Relaxed structures: P-3m1 SnS2(0001) on P63mc ZnS(10-10) [4H polytype]

4 cells of SnS2(0001) on 1 of ZnS(10-10), with [11-20] along [1-210]; the film is strained by +3.6% and −2.1% in the plane and −0.4% along its normal. The learned potential PET-MAD placed the film on the substrate, for up to three pairs of terminations. DFT then relaxed up to 6 Å on each side of the interface, with the rest of the substrate held and the rest of the film rigid, and the same atoms of each slab alone.

The interface (56 S, 16 Sn and 24 Zn atoms), relaxed in r2SCAN+rVV10:
96
Lattice="3.7959 0 0 0 12.425 0 0 0 56" pbc="T T F"
S 3.791 0.62 7.161
Zn 3.795 2.664 7.841
Zn 1.893 12.233 8.221
S 1.896 9.954 8.292
S 1.896 3.836 8.387
Zn 1.893 6.008 8.966
Zn 3.795 9.543 9.435
S 3.792 7.029 9.543
S 1.897 0.694 10.538
Zn 1.897 2.979 10.671
S 3.795 3.869 11.681
S 3.795 10.081 11.714
Zn 3.795 12.41 11.69
Zn 0 6.196 11.753
S 1.898 6.989 12.795
Zn 1.898 9.319 12.795
S 0 0.776 13.89
Zn 0 3.107 13.89
S 1.898 3.886 14.986
Zn 1.898 6.209 14.986
S 1.898 10.098 14.986
Zn 1.898 12.422 14.986
S 0 6.989 16.082
Zn 0 9.319 16.082
S 1.898 0.776 17.178
Zn 1.898 3.107 17.178
S 0 3.886 18.274
Zn 0 6.209 18.274
S 0 10.098 18.274
Zn 0 12.422 18.274
S 1.898 6.989 19.369
Zn 1.898 9.319 19.369
S 0 0.776 20.465
Zn 0 3.107 20.465
Zn 1.899 6.168 21.544
Zn 1.898 12.419 21.537
S 1.898 3.849 21.559
S 1.899 10.089 21.583
S 0.001 6.925 22.622
Zn 0.001 9.214 22.62
S 1.9 0.791 23.773
Zn 1.9 3.256 23.837
Zn 0.002 12.236 24.459
Zn 0.003 6.013 24.822
S 0.003 10.027 24.883
S 0.003 3.733 24.974
Zn 1.901 9.019 25.742
S 1.901 6.809 25.85
S 0.003 0.565 27.998
S 1.902 3.781 28.145
S 1.902 9.836 28.158
S 0.004 6.862 28.367
Sn 1.901 1.647 29.461
Sn 0.004 10.956 29.538
Sn 0.004 4.707 29.687
Sn 1.902 7.774 29.824
S 1.902 11.996 30.938
S 0.003 2.547 30.995
S 0.005 8.976 31.148
S 1.902 5.651 31.222
S 1.906 1.756 34.175
S 0.008 4.862 34.175
S 1.906 7.968 34.175
S 0.008 11.074 34.175
Sn 0.006 2.79 35.632
Sn 1.904 5.897 35.632
Sn 0.006 9.003 35.632
Sn 1.904 12.109 35.632
S 0.005 0.721 37.086
S 1.903 3.827 37.086
S 0.005 6.934 37.086
S 1.903 10.04 37.086
S 1.906 1.756 40.079
S 0.008 4.862 40.079
S 1.906 7.968 40.079
S 0.008 11.074 40.079
Sn 0.006 2.79 41.536
Sn 1.904 5.897 41.536
Sn 0.006 9.003 41.536
Sn 1.904 12.109 41.536
S 0.005 0.721 42.991
S 1.903 3.827 42.991
S 0.005 6.934 42.991
S 1.903 10.04 42.991
S 1.904 1.706 45.978
S 0.006 4.812 45.978
S 1.904 7.918 45.978
S 0.006 11.024 45.978
Sn 0.006 2.738 47.433
Sn 1.904 5.844 47.433
Sn 0.006 8.95 47.433
Sn 1.904 12.057 47.433
S 0.005 0.667 48.887
S 1.903 3.773 48.887
S 0.005 6.88 48.887
S 1.903 9.986 48.887

The strained slab of P-3m1 SnS2(0001) alone (32 S and 16 Sn atoms), relaxed in r2SCAN+rVV10:
48
Lattice="3.7959 0 0 0 12.425 0 0 0 34.56" pbc="T T F"
S 0.012 0.523 6.953
S 1.909 3.63 6.954
S 0.012 6.736 6.955
S 1.91 9.842 6.954
Sn 1.911 1.558 8.407
Sn 0.013 4.664 8.406
Sn 1.911 7.77 8.407
Sn 0.014 10.877 8.407
S 0.013 2.591 9.864
S 1.911 5.697 9.864
S 0.013 8.803 9.864
S 1.911 11.91 9.864
S 1.911 1.684 12.894
S 0.013 4.79 12.894
S 1.911 7.896 12.894
S 0.013 11.003 12.894
Sn 0.011 2.719 14.351
Sn 1.909 5.825 14.351
Sn 0.011 8.931 14.351
Sn 1.909 12.037 14.351
S 0.01 0.649 15.805
S 1.908 3.756 15.805
S 0.01 6.862 15.805
S 1.908 9.968 15.805
S 1.911 1.684 18.798
S 0.013 4.79 18.798
S 1.911 7.896 18.798
S 0.013 11.003 18.798
Sn 0.011 2.719 20.256
Sn 1.909 5.825 20.256
Sn 0.011 8.931 20.256
Sn 1.909 12.037 20.256
S 0.01 0.649 21.71
S 1.908 3.756 21.71
S 0.01 6.862 21.71
S 1.908 9.968 21.71
S 1.909 1.634 24.697
S 0.012 4.74 24.697
S 1.909 7.846 24.697
S 0.012 10.953 24.697
Sn 0.012 2.666 26.152
Sn 1.91 5.772 26.152
Sn 0.012 8.879 26.152
Sn 1.91 11.985 26.152
S 0.01 0.595 27.607
S 1.908 3.701 27.607
S 0.01 6.808 27.607
S 1.908 9.914 27.607
